Relaxed point defects in YMoN2 (Pnma)

Each is one defect in a periodic cell, named by the atoms that it adds and removes. Nearby atoms may have rearranged, and its site needn't be the most stable one. Unless it was free, the lattice is the bulk crystal's, which may come from another functional.

Cl in place of one N atom (ClMo24N47Y24), relaxed in r2SCAN:
96
Lattice="-5.7046 -9.5689 0 0 -19.1378 0 11.4093 9.5689 10.5476" pbc="T T T"
N -1.307 -18.339 0.11
N -1.365 -15.139 0.069
N -1.39 -11.978 0.089
N -1.385 -8.77 0.069
N -1.39 -5.562 0.089
N -1.365 -2.401 0.069
Mo -2.493 -23.113 0.971
Mo -2.462 -19.961 1.002
Mo -2.462 -16.716 1.002
Mo -2.493 -13.565 0.971
Mo -2.5 -10.363 0.977
Mo -2.5 -7.177 0.977
Y 0.445 -15.14 1.547
Y 0.455 -8.77 1.55
Y 0.445 -2.4 1.547
Y 0.461 -18.339 1.56
Y 0.45 -11.959 1.564
Y 0.45 -5.581 1.564
N -0.936 -19.947 2.633
N -0.936 -16.73 2.633
N 1.916 -16.742 2.644
N -0.937 -13.551 2.636
N 1.91 -13.558 2.637
N -0.936 -10.361 2.632
N 1.912 -10.37 2.644
N -0.936 -7.179 2.632
N 1.911 -7.17 2.644
N -0.937 -3.989 2.636
N 1.91 -3.982 2.637
N 1.916 -0.798 2.644
Y 3.306 -15.144 3.708
Y 3.294 -11.971 3.726
Y 3.276 -8.77 3.704
Y 3.295 -5.569 3.726
Y 3.306 -2.396 3.708
Y 3.299 0.799 3.716
Mo 0.35 -19.946 4.277
Mo 0.35 -16.732 4.278
Mo 0.371 -13.559 4.306
Mo 0.376 -10.37 4.306
Mo 0.376 -7.17 4.306
Mo 0.371 -3.981 4.306
N 1.435 -18.339 5.221
N 1.484 -15.146 5.194
N 1.484 -11.963 5.204
N 1.485 -8.77 5.201
N 1.484 -5.577 5.204
N 1.484 -2.395 5.194
N 4.253 -16.74 5.32
N 4.237 -13.55 5.349
N 4.194 -10.403 5.309
N 4.194 -7.137 5.309
N 4.237 -3.991 5.349
N 4.253 -0.8 5.32
Mo 5.212 -8.771 6.1
Mo 5.353 -15.134 6.242
Mo 5.343 -11.95 6.236
Mo 5.343 -5.59 6.236
Mo 5.353 -2.407 6.242
Mo 5.356 0.799 6.247
Y 2.528 -20.02 6.748
Y 2.528 -16.658 6.748
Y 2.406 -13.543 6.828
Y 2.398 -10.37 6.822
Y 2.398 -7.17 6.822
Y 2.406 -3.997 6.828
N 3.795 -18.339 7.915
N 3.806 -15.14 7.907
N 6.652 -15.145 7.919
N 3.783 -11.974 7.915
N 6.639 -11.919 7.913
N 3.818 -8.77 7.895
N 3.783 -5.566 7.915
N 6.639 -5.621 7.913
N 3.806 -2.4 7.907
N 6.652 -2.395 7.919
N 6.655 0.799 7.915
Cl 6.671 -8.77 7.958
Y 5.284 -16.74 9.002
Y 5.264 -13.567 8.993
Y 5.264 -3.973 8.993
Y 5.284 -0.8 9.002
Y 5.13 -10.469 9.084
Y 5.13 -7.071 9.084
Mo 8.199 -11.947 9.588
Mo 8.199 -5.593 9.588
Mo 8.169 -2.401 9.587
Mo 8.176 0.799 9.579
Mo 8.169 3.999 9.587
Mo 8.325 -8.77 9.703
N 7.074 -16.741 10.486
N 7.076 -13.535 10.478
N 7.106 -10.357 10.473
N 7.106 -7.183 10.474
N 7.076 -4.005 10.478
N 7.074 -0.799 10.486
